Relaxed structures from a DFT study of interstitial N in SiC (P63mc)

They can include metastable forms and reference structures, such as a clean host or a free molecule. Learned potentials proposed many of the starting structures, and made any amorphous part.

A periodic cell (C200NSi200, net moment 1 μB), relaxed in DD-r2SCAN (15.1% exact exchange):
401
Lattice="15.3472 0 0 -7.6736 13.2911 0 0 0 20.0951" pbc="T T T"
Si -0.001 0.002 0.001
Si 3.069 0.002 0.001
Si 6.139 0.001 0.001
Si 9.208 0 0
Si 12.276 0.001 0.001
Si -1.535 2.661 0.001
Si 1.534 2.66 0.004
Si 4.604 2.661 0.001
Si -0.001 5.318 0
Si 3.069 5.318 0
Si 1.534 7.975 0
Si 0 10.633 0.002
Si 3.068 10.633 0.002
C -0.001 0.007 1.885
C 3.07 0.007 1.885
C 6.14 0.005 1.884
C 9.208 0.003 1.884
C 12.275 0.005 1.884
C -1.536 2.664 1.884
C 1.534 2.663 1.887
C 4.604 2.664 1.884
C 7.674 2.663 1.879
C 10.742 2.663 1.879
C -3.068 5.323 1.877
C -0.001 5.321 1.884
C 3.069 5.321 1.884
C 6.137 5.323 1.877
C 9.208 5.327 1.873
C -4.599 7.987 1.867
C -1.535 7.98 1.881
C 1.534 7.978 1.884
C 4.603 7.98 1.881
C 7.667 7.987 1.867
C -6.139 10.642 1.877
C -3.067 10.64 1.88
C 0 10.637 1.885
C 3.068 10.637 1.885
C 6.136 10.64 1.88
Si -0.002 1.779 2.515
Si 3.07 1.779 2.515
Si 6.139 1.778 2.51
Si 9.208 1.776 2.508
Si 12.277 1.778 2.51
Si -1.536 4.436 2.511
Si 1.534 4.436 2.513
Si 4.605 4.436 2.511
Si 7.671 4.437 2.499
Si 10.745 4.437 2.499
Si -3.071 7.095 2.505
Si -0.001 7.093 2.512
Si 3.069 7.093 2.512
Si 6.139 7.095 2.505
Si 9.208 7.112 2.481
Si -4.603 9.758 2.503
Si -1.535 9.752 2.511
Si 1.534 9.75 2.514
Si 4.604 9.752 2.511
Si 7.672 9.758 2.503
Si -6.139 12.413 2.511
Si -3.069 12.412 2.511
Si 0 12.409 2.514
Si 3.068 12.409 2.514
Si 6.137 12.412 2.511
C -0.003 1.783 4.406
C 3.071 1.783 4.406
C 6.139 1.781 4.4
C 9.208 1.777 4.397
C 12.276 1.781 4.4
C -1.538 4.438 4.402
C 1.534 4.438 4.404
C 4.606 4.438 4.402
C 7.674 4.443 4.384
C 10.741 4.443 4.384
C -3.073 7.098 4.397
C -0.002 7.095 4.402
C 3.07 7.095 4.402
C 6.141 7.098 4.397
C 9.208 7.138 4.351
C -4.603 9.769 4.39
C -1.536 9.754 4.401
C 1.534 9.752 4.404
C 4.604 9.754 4.401
C 7.671 9.769 4.39
C -6.139 12.42 4.4
C -3.068 12.418 4.4
C 0.001 12.411 4.406
C 3.068 12.411 4.406
C 6.136 12.418 4.4
Si 9.208 5.377 4.944
Si -0.002 0.011 5.023
Si 3.071 0.011 5.023
Si 6.14 0.009 5.025
Si 9.208 0.007 5.029
Si 12.275 0.009 5.025
Si -1.54 2.668 5.028
Si 1.534 2.667 5.026
Si 4.608 2.668 5.028
Si 7.673 2.666 5.01
Si 10.742 2.666 5.01
Si -3.074 5.325 5.019
Si -0.002 5.323 5.024
Si 3.07 5.323 5.024
Si 6.142 5.325 5.019
Si -4.605 8.001 5.004
Si -1.537 7.982 5.021
Si 1.534 7.979 5.023
Si 4.605 7.982 5.021
Si 7.673 8.001 5.004
Si -6.139 10.65 5.016
Si -3.069 10.647 5.018
Si -0.001 10.638 5.025
Si 3.069 10.638 5.025
Si 6.137 10.647 5.018
C 9.208 5.439 6.777
C -0.003 0.013 6.907
C 3.071 0.013 6.907
C 6.143 0.012 6.908
C 9.208 0.002 6.919
C 12.272 0.012 6.908
C 1.534 2.666 6.911
C 4.616 2.668 6.916
C 7.691 2.675 6.902
C 10.725 2.675 6.902
C 13.799 2.668 6.916
C -0.003 5.321 6.908
C 3.071 5.321 6.908
C 6.145 5.324 6.908
C 12.271 5.324 6.908
C -4.6 8.015 6.886
C -1.537 7.98 6.906
C 1.534 7.976 6.907
C 4.606 7.98 6.906
C 7.669 8.015 6.886
C -0.001 10.635 6.909
C 3.069 10.635 6.909
C -6.139 10.655 6.9
C -3.068 10.651 6.901
C 6.136 10.651 6.901
Si 9.208 3.686 7.347
Si 1.534 0.894 7.537
Si 4.608 0.893 7.539
Si 7.679 0.893 7.549
Si 10.736 0.893 7.549
Si 13.807 0.893 7.539
Si -0.006 3.548 7.538
Si 3.075 3.548 7.538
Si 6.164 3.55 7.547
Si 12.252 3.55 7.547
Si -1.539 6.206 7.535
Si 1.534 6.203 7.536
Si 4.608 6.206 7.535
Si 7.669 6.248 7.501
Si 10.746 6.248 7.501
Si -3.066 8.882 7.528
Si -0.001 8.86 7.535
Si 3.07 8.86 7.535
Si 6.135 8.882 7.528
Si 9.208 8.887 7.525
Si -4.603 11.533 7.533
Si -1.534 11.526 7.536
Si 1.534 11.516 7.54
Si 4.603 11.526 7.536
Si 7.671 11.533 7.533
N 9.208 4.152 8.962
C 7.631 0.775 9.438
C 10.784 0.775 9.438
C 1.534 0.888 9.428
C 4.603 0.88 9.432
C 13.813 0.88 9.432
C -0.005 3.541 9.429
C 3.073 3.541 9.429
C 6.169 3.525 9.445
C 12.246 3.525 9.445
C -1.543 6.192 9.425
C 1.534 6.194 9.427
C 4.612 6.192 9.425
C 7.637 6.303 9.4
C 10.779 6.303 9.4
C -0.001 8.845 9.425
C 3.07 8.845 9.425
C -3.057 8.883 9.419
C 6.126 8.883 9.419
C 9.208 8.89 9.419
C -4.603 11.527 9.426
C -1.546 11.488 9.427
C 1.534 11.484 9.43
C 4.614 11.488 9.427
C 7.672 11.527 9.426
C 9.208 3.023 9.742
Si 1.534 2.657 10.05
Si -0.005 5.313 10.047
Si 3.073 5.313 10.047
Si 6.161 5.319 10.041
Si 12.255 5.319 10.041
Si 9.208 5.53 9.962
Si -4.586 8.032 10.041
Si -1.54 7.969 10.043
Si 1.534 7.964 10.046
Si 4.608 7.969 10.043
Si 7.655 8.032 10.041
Si -6.139 10.65 10.045
Si -3.073 10.631 10.048
Si -0.005 10.612 10.048
Si 3.074 10.612 10.048
Si 6.142 10.631 10.048
Si 0.002 0.003 10.051
Si 3.066 0.003 10.051
Si 4.605 2.653 10.055
Si 13.811 2.653 10.055
Si -1.566 13.234 10.058
Si 1.534 13.242 10.056
Si 4.634 13.234 10.058
Si 7.561 2.477 10.163
Si 10.855 2.477 10.163
C 4.6 2.647 11.942
C 13.816 2.647 11.942
C 1.534 2.654 11.934
C -0.002 5.31 11.932
C 3.071 5.31 11.932
C 6.143 5.308 11.924
C 9.208 5.281 11.851
C 12.272 5.308 11.924
C -1.539 7.966 11.928
C 1.534 7.965 11.931
C 4.607 7.966 11.928
C 7.674 7.975 11.926
C 10.741 7.975 11.926
C -6.139 10.632 11.932
C -3.076 10.623 11.934
C -0.003 10.619 11.934
C 3.072 10.619 11.934
C 6.144 10.623 11.934
C -7.672 13.286 11.937
C -4.607 13.286 11.937
C -1.549 13.268 11.947
C 1.534 13.269 11.941
C 4.618 13.268 11.947
C 7.632 2.6 12.017
C 10.784 2.6 12.017
Si 7.669 4.405 12.54
Si 10.747 4.405 12.54
Si 9.208 7.074 12.536
Si 6.106 1.738 12.611
Si 9.208 1.739 12.594
Si 12.31 1.738 12.611
Si 0.005 1.767 12.566
Si 3.064 1.767 12.566
Si -1.537 4.422 12.559
Si 1.534 4.426 12.561
Si 4.605 4.422 12.559
Si -3.074 7.081 12.554
Si -0.002 7.081 12.558
Si 3.071 7.081 12.558
Si 6.142 7.081 12.554
Si -4.609 9.742 12.563
Si -1.54 9.737 12.561
Si 1.534 9.736 12.561
Si 4.608 9.737 12.561
Si 7.678 9.742 12.563
Si -6.139 12.401 12.565
Si -3.079 12.389 12.571
Si -0.007 12.388 12.568
Si 3.075 12.388 12.568
Si 6.148 12.389 12.571
C 7.677 4.42 14.437
C 10.739 4.42 14.437
C -3.071 7.081 14.444
C -0.001 7.082 14.449
C 3.07 7.082 14.449
C 6.139 7.081 14.444
C 9.208 7.071 14.431
C 0.003 1.766 14.456
C 3.066 1.766 14.456
C 6.121 1.753 14.485
C 9.208 1.754 14.473
C 12.294 1.753 14.485
C -1.537 4.422 14.45
C 1.534 4.425 14.451
C 4.605 4.422 14.45
C -4.607 9.739 14.452
C -1.538 9.739 14.451
C 1.534 9.74 14.451
C 4.606 9.739 14.451
C 7.676 9.739 14.452
C -6.139 12.399 14.454
C -3.076 12.394 14.459
C -0.004 12.395 14.458
C 3.072 12.395 14.458
C 6.144 12.394 14.459
Si 7.669 2.647 15.074
Si 10.747 2.647 15.074
Si -1.527 2.652 15.085
Si 1.534 2.654 15.076
Si 4.596 2.652 15.085
Si -0.001 5.311 15.071
Si 3.07 5.311 15.071
Si 6.142 5.308 15.064
Si 9.208 5.304 15.063
Si 12.274 5.308 15.064
Si -1.537 7.967 15.069
Si 1.534 7.968 15.07
Si 4.605 7.967 15.069
Si 7.675 7.965 15.062
Si 10.741 7.965 15.062
Si -3.073 10.624 15.074
Si -0.002 10.623 15.074
Si 3.07 10.623 15.074
Si 6.141 10.624 15.074
Si 9.208 10.628 15.073
Si -7.672 13.285 15.077
Si -4.607 13.285 15.077
Si -1.541 13.275 15.088
Si 1.534 13.276 15.083
Si 4.61 13.275 15.088
C 6.14 5.312 16.95
C 9.208 5.311 16.948
C 12.276 5.312 16.95
C 7.675 7.969 16.947
C 10.741 7.969 16.947
C -1.531 2.657 16.964
C 1.534 2.657 16.96
C 4.6 2.657 16.964
C 7.672 2.654 16.957
C 10.744 2.654 16.957
C 0 5.313 16.955
C 3.069 5.313 16.955
C -1.536 7.97 16.952
C 1.534 7.97 16.955
C 4.604 7.97 16.952
C -3.071 10.628 16.957
C -0.001 10.627 16.958
C 3.069 10.627 16.958
C 6.139 10.628 16.957
C 9.208 10.631 16.956
C -7.673 13.289 16.96
C -4.605 13.289 16.96
C -1.537 13.283 16.966
C 1.534 13.283 16.963
C 4.605 13.283 16.966
Si 1.534 0.885 17.588
Si 4.603 0.883 17.589
Si 7.673 0.881 17.587
Si 10.743 0.881 17.587
Si 13.813 0.883 17.589
Si 0.001 3.543 17.589
Si 3.067 3.543 17.589
Si 6.138 3.542 17.585
Si 9.208 3.541 17.581
Si 12.278 3.542 17.585
Si -1.536 6.199 17.58
Si 1.534 6.2 17.583
Si 4.604 6.199 17.58
Si 7.674 6.198 17.577
Si 10.742 6.198 17.577
Si -3.07 8.857 17.579
Si -0.001 8.856 17.584
Si 3.069 8.856 17.584
Si 6.139 8.857 17.579
Si 9.208 8.858 17.578
Si -4.605 11.517 17.585
Si -1.535 11.512 17.589
Si 1.534 11.512 17.588
Si 4.604 11.512 17.589
Si 7.673 11.517 17.585
C 1.534 0.888 19.477
C 4.604 0.887 19.478
C 7.674 0.886 19.475
C 10.742 0.886 19.475
C 13.812 0.887 19.478
C 0 3.546 19.478
C 3.068 3.546 19.478
C 6.138 3.546 19.473
C 9.208 3.546 19.47
C 12.278 3.546 19.473
C -1.535 6.203 19.47
C 1.534 6.203 19.474
C 4.603 6.203 19.47
C 7.672 6.204 19.466
C 10.743 6.204 19.466
C -3.068 8.863 19.467
C 0 8.86 19.473
C 3.068 8.86 19.473
C 6.136 8.863 19.467
C 9.208 8.863 19.466
C -4.604 11.521 19.474
C -1.534 11.518 19.476
C 1.534 11.518 19.477
C 4.602 11.518 19.476
C 7.672 11.521 19.474
Si 7.673 2.659 20.092
Si 10.742 2.659 20.092
Si -3.069 5.319 20.09
Si 6.138 5.319 20.09
Si 9.208 5.319 20.086
Si -4.602 7.979 20.083
Si -1.535 7.976 20.092
Si 4.604 7.976 20.092
Si 7.67 7.979 20.083
Si -6.139 10.636 20.09
Si -3.069 10.634 20.093
Si 6.137 10.634 20.093

A periodic cell (C200NSi200, charge -1), relaxed in DD-r2SCAN (15.1% exact exchange):
401
Lattice="15.3472 0 0 -7.6736 13.2911 0 0 0 20.0951" pbc="T T T"
Si 0.003 0 0.001
Si 12.281 0 0
Si -1.534 2.658 0.001
Si 1.537 2.656 0.001
Si 4.605 2.655 0.001
Si 10.743 2.658 0.001
Si -3.069 5.316 0.001
Si 0.001 5.314 0
Si 3.071 5.314 0.001
Si 6.14 5.315 0
Si 9.209 5.316 0
Si 1.538 7.972 -0.001
Si 4.607 7.973 0.002
Si 7.676 7.974 0
Si -6.135 10.634 0.001
Si 3.073 10.631 -0.001
Si 6.142 10.633 0.001
Si -4.601 13.289 0.001
C 0.005 0 1.885
C 12.283 -0.001 1.883
C -1.534 2.658 1.885
C 1.537 2.654 1.885
C 4.607 2.652 1.885
C 7.677 2.655 1.882
C 10.745 2.657 1.884
C -3.068 5.315 1.884
C 0.003 5.312 1.883
C 3.073 5.312 1.884
C 6.142 5.313 1.884
C 9.211 5.315 1.884
C -4.6 7.973 1.882
C -1.528 7.968 1.877
C 1.542 7.969 1.881
C 4.609 7.972 1.885
C 7.678 7.974 1.884
C -6.133 10.634 1.885
C -3.059 10.623 1.871
C 0.011 10.627 1.873
C 3.078 10.629 1.881
C 6.145 10.632 1.884
C -4.594 13.285 1.887
C -1.521 13.287 1.871
C 1.544 13.289 1.877
Si 0 1.772 2.515
Si 3.07 1.767 2.52
Si 6.143 1.765 2.511
Si 9.212 1.769 2.512
Si 12.28 1.771 2.515
Si -1.533 4.429 2.515
Si 1.539 4.426 2.515
Si 4.608 4.425 2.515
Si 7.677 4.427 2.513
Si 10.745 4.429 2.514
Si -3.065 7.088 2.512
Si 0.007 7.084 2.509
Si 3.076 7.083 2.514
Si 6.144 7.086 2.514
Si 9.213 7.088 2.513
Si -4.596 9.746 2.511
Si -1.521 9.739 2.502
Si 1.545 9.741 2.509
Si 4.613 9.744 2.514
Si 7.68 9.747 2.515
Si -6.134 12.407 2.52
Si -3.047 12.392 2.499
Si 0.014 12.398 2.502
Si 3.077 12.401 2.509
Si 6.145 12.404 2.515
C -0.008 1.777 4.403
C 3.064 1.763 4.413
C 6.145 1.761 4.4
C 9.212 1.767 4.401
C 12.277 1.772 4.405
C -1.535 4.432 4.405
C 1.537 4.424 4.403
C 4.608 4.421 4.402
C 7.677 4.426 4.402
C 10.744 4.43 4.404
C -3.063 7.088 4.401
C 0.012 7.082 4.396
C 3.08 7.079 4.404
C 6.147 7.084 4.403
C 9.214 7.088 4.402
C -4.592 9.747 4.4
C -1.507 9.729 4.385
C 1.554 9.736 4.397
C 4.618 9.743 4.404
C 7.683 9.748 4.402
C -6.134 12.414 4.414
C -3.021 12.377 4.371
C 0.029 12.39 4.385
C 3.081 12.398 4.396
C 6.145 12.406 4.403
Si -0.002 0.014 5.036
Si 4.604 2.646 5.026
Si 1.521 2.653 5.036
Si 7.676 2.652 5.025
Si 10.741 2.657 5.027
Si 13.806 2.662 5.032
Si -3.069 5.318 5.027
Si 0.004 5.316 5.024
Si 3.074 5.304 5.03
Si 6.141 5.31 5.024
Si 9.209 5.316 5.025
Si -4.597 7.976 5.025
Si -1.519 7.965 5.021
Si 1.547 7.966 5.023
Si 4.613 7.97 5.026
Si 7.68 7.976 5.024
Si -6.128 10.639 5.026
Si -3.035 10.608 5.014
Si 0.021 10.62 5.017
Si 3.083 10.627 5.023
Si 6.152 10.635 5.03
Si -4.55 13.26 4.996
Si -1.496 13.274 5.014
Si 1.551 13.283 5.021
Si 4.607 13.288 5.024
C -4.225 13.073 6.792
C 15.257 0.033 6.91
C 4.598 2.636 6.902
C 1.461 2.72 6.91
C 7.677 2.655 6.908
C 10.733 2.661 6.911
C 13.784 2.674 6.919
C -0.012 5.341 6.905
C 3.07 5.295 6.915
C 6.139 5.311 6.907
C 9.205 5.319 6.908
C 12.27 5.324 6.911
C -1.509 7.948 6.902
C -4.6 7.973 6.908
C 1.551 7.964 6.906
C 4.613 7.969 6.91
C 7.679 7.978 6.907
C -2.98 10.53 6.884
C -6.123 10.65 6.902
C 0.036 10.612 6.9
C 3.087 10.625 6.906
C 6.158 10.643 6.915
C -1.401 13.265 6.884
C 1.571 13.282 6.902
C 4.577 13.289 6.905
Si 4.757 0.852 7.5
Si 7.731 0.877 7.535
Si 10.74 0.886 7.54
Si 13.741 0.896 7.547
Si 6.132 3.535 7.536
Si 9.201 3.548 7.538
Si -0.044 3.601 7.547
Si 12.257 3.556 7.543
Si -1.536 6.205 7.54
Si 1.538 6.195 7.539
Si 4.602 6.193 7.538
Si 7.671 6.204 7.537
Si 10.736 6.207 7.538
Si -3.033 8.816 7.535
Si 0.016 8.847 7.534
Si 3.079 8.855 7.536
Si 6.146 8.868 7.537
Si 9.213 8.872 7.536
Si -4.498 11.404 7.5
Si -1.494 11.496 7.525
Si 1.555 11.512 7.534
Si 4.612 11.519 7.539
Si 3.047 3.507 7.553
Si 7.695 11.557 7.553
Si 1.206 1.076 7.723
N 2.609 0.265 7.833
C 4.661 0.889 9.384
C 7.684 0.885 9.425
C 10.723 0.891 9.431
C 13.744 0.899 9.439
C 3.044 3.531 9.442
C 6.131 3.547 9.424
C -0.045 3.597 9.439
C 9.197 3.55 9.427
C 12.254 3.558 9.432
C -1.549 6.217 9.431
C 1.529 6.204 9.43
C 4.598 6.201 9.428
C 7.666 6.207 9.426
C 10.732 6.209 9.427
C -3.063 8.852 9.425
C 0.003 8.858 9.426
C 3.07 8.86 9.427
C 6.137 8.867 9.428
C 9.202 8.866 9.424
C -4.578 11.468 9.385
C -1.524 11.513 9.419
C 1.539 11.518 9.426
C 4.6 11.523 9.43
C 7.673 11.548 9.442
C 1.302 1.02 9.591
Si 2.971 0.057 9.685
Si 4.597 2.637 10.034
Si 7.664 2.656 10.044
Si 3.063 5.31 10.05
Si 6.133 5.315 10.046
Si 9.2 5.321 10.047
Si -4.607 7.984 10.044
Si 1.535 7.975 10.049
Si 4.604 7.975 10.047
Si 7.673 7.98 10.046
Si -6.124 10.65 10.034
Si -3.066 10.633 10.043
Si 0.002 10.632 10.044
Si 3.07 10.632 10.049
Si 6.141 10.642 10.05
Si -1.534 13.288 10.043
Si 9.201 0 10.051
Si 12.243 0.004 10.059
Si 15.257 0.022 10.123
Si 1.47 2.726 10.123
Si 10.727 2.663 10.05
Si 13.786 2.674 10.055
Si -0.021 5.344 10.059
Si 12.265 5.328 10.05
Si -1.538 7.981 10.051
C 3.043 0.015 11.846
C 6.134 0 11.926
C 9.199 -0.001 11.936
C 12.26 0 11.945
C 4.596 2.656 11.922
C 7.666 2.66 11.93
C 10.733 2.662 11.935
C 13.798 2.666 11.941
C -0.009 5.332 11.945
C 3.063 5.321 11.937
C 6.133 5.318 11.931
C 9.201 5.32 11.932
C 12.27 5.324 11.935
C -1.539 7.983 11.936
C 1.532 7.978 11.935
C 4.601 7.976 11.932
C 7.669 7.979 11.931
C 10.738 7.981 11.93
C -6.141 10.641 11.922
C -3.072 10.637 11.927
C -0.002 10.634 11.93
C 3.066 10.634 11.935
C 6.131 10.636 11.936
C 1.515 2.698 11.985
C 7.63 13.288 11.985
Si 3.054 1.753 12.528
Si -6.13 12.428 12.528
Si -3.113 12.43 12.511
Si -0.014 1.78 12.578
Si 6.127 1.77 12.55
Si 9.198 1.773 12.559
Si 12.267 1.775 12.565
Si -1.542 4.439 12.565
Si 4.596 4.425 12.554
Si 7.666 4.431 12.557
Si 10.736 4.435 12.56
Si 1.527 4.451 12.587
Si -3.075 7.097 12.559
Si -0.007 7.099 12.566
Si 3.068 7.091 12.561
Si 6.136 7.09 12.558
Si 9.204 7.094 12.557
Si 1.53 9.749 12.56
Si 4.601 9.747 12.561
Si -4.609 9.758 12.55
Si -1.543 9.758 12.558
Si 7.674 9.757 12.554
Si -0.014 12.406 12.558
Si 3.057 12.406 12.566
Si 6.117 12.401 12.587
C 3.062 1.775 14.44
C 6.133 1.774 14.444
C 4.599 4.432 14.448
C 7.669 4.432 14.449
C 9.205 7.091 14.449
C -4.609 9.751 14.444
C -1.539 9.752 14.45
C 7.67 9.751 14.448
C -6.145 12.41 14.44
C -3.081 12.412 14.429
C -0.006 12.406 14.45
C -0.01 1.778 14.465
C 9.202 1.774 14.451
C 12.271 1.774 14.457
C -1.54 4.435 14.457
C 1.529 4.445 14.471
C 10.738 4.433 14.452
C -3.074 7.093 14.451
C -0.004 7.096 14.456
C 3.067 7.092 14.453
C 6.136 7.09 14.45
C 1.531 9.749 14.452
C 4.6 9.747 14.453
C 3.061 12.405 14.456
C 6.124 12.402 14.471
Si 3.063 0.004 15.057
Si 6.126 0 15.057
Si 9.2 0.001 15.07
Si 12.269 0.001 15.079
Si 15.344 0 15.069
Si 1.533 2.661 15.069
Si 4.595 2.656 15.062
Si 7.666 2.659 15.067
Si 10.736 2.66 15.072
Si 13.806 2.662 15.077
Si -0.005 5.324 15.079
Si 3.068 5.321 15.076
Si 6.134 5.317 15.068
Si 9.203 5.319 15.069
Si 12.273 5.321 15.072
Si -4.609 7.981 15.067
Si -1.539 7.981 15.07
Si 1.533 7.978 15.072
Si 4.602 7.976 15.071
Si 7.671 7.979 15.068
Si -6.142 10.642 15.062
Si -3.076 10.644 15.057
Si -0.005 10.636 15.068
Si 3.066 10.633 15.072
Si 6.135 10.632 15.076
C 3.067 0.002 16.95
C 6.135 0.001 16.948
C -3.072 10.636 16.948
C 9.206 0.001 16.955
C 12.274 0.002 16.962
C 15.345 0.001 16.957
C 1.533 2.66 16.957
C 4.601 2.659 16.952
C 7.67 2.659 16.953
C 10.739 2.66 16.957
C 13.808 2.661 16.961
C -0.004 5.319 16.962
C 3.07 5.318 16.96
C 6.137 5.317 16.955
C 9.206 5.318 16.955
C 12.274 5.319 16.957
C -4.607 7.977 16.953
C -1.537 7.976 16.955
C 1.535 7.975 16.957
C 4.604 7.975 16.957
C 7.672 7.976 16.955
C -6.141 10.635 16.952
C -0.001 10.633 16.953
C 3.069 10.633 16.957
C 6.138 10.631 16.96
Si 1.535 0.886 17.582
Si 4.601 0.886 17.578
Si 7.67 0.886 17.578
Si 10.74 0.888 17.585
Si 13.812 0.887 17.585
Si -0.001 3.545 17.585
Si 3.069 3.543 17.584
Si 6.135 3.544 17.581
Si 9.205 3.545 17.582
Si 12.275 3.546 17.586
Si -1.538 6.204 17.585
Si 1.534 6.203 17.585
Si 4.604 6.203 17.586
Si 7.672 6.204 17.582
Si 10.74 6.205 17.582
Si -3.071 8.864 17.578
Si -0.001 8.861 17.581
Si 3.07 8.861 17.584
Si 6.139 8.861 17.586
Si 9.207 8.864 17.581
Si -4.605 11.522 17.578
Si -1.537 11.52 17.576
Si 1.534 11.519 17.581
Si 4.604 11.519 17.585
Si 7.674 11.52 17.584
C 1.538 0.884 19.475
C 4.606 0.884 19.471
C 7.677 0.886 19.467
C 10.745 0.887 19.474
C 13.815 0.886 19.475
C 0.001 3.542 19.475
C 3.071 3.542 19.475
C 6.139 3.543 19.473
C 9.208 3.544 19.473
C 12.277 3.545 19.475
C -1.534 6.2 19.474
C 1.536 6.2 19.475
C 4.606 6.202 19.476
C 7.674 6.202 19.474
C 10.743 6.203 19.473
C -3.068 8.858 19.467
C 0.003 8.858 19.471
C 3.072 8.859 19.474
C 6.141 8.86 19.476
C 9.21 8.862 19.473
C -4.601 11.518 19.471
C -1.531 11.517 19.467
C 1.539 11.518 19.471
C 4.607 11.519 19.475
C 7.676 11.519 19.475
Si 6.144 -0.001 20.087
Si 9.212 0 20.091
Si 7.674 2.656 20.093
Si -4.602 7.975 20.093
Si -1.533 7.972 20.091
Si -3.066 10.629 20.087
Si 0.004 10.631 20.088
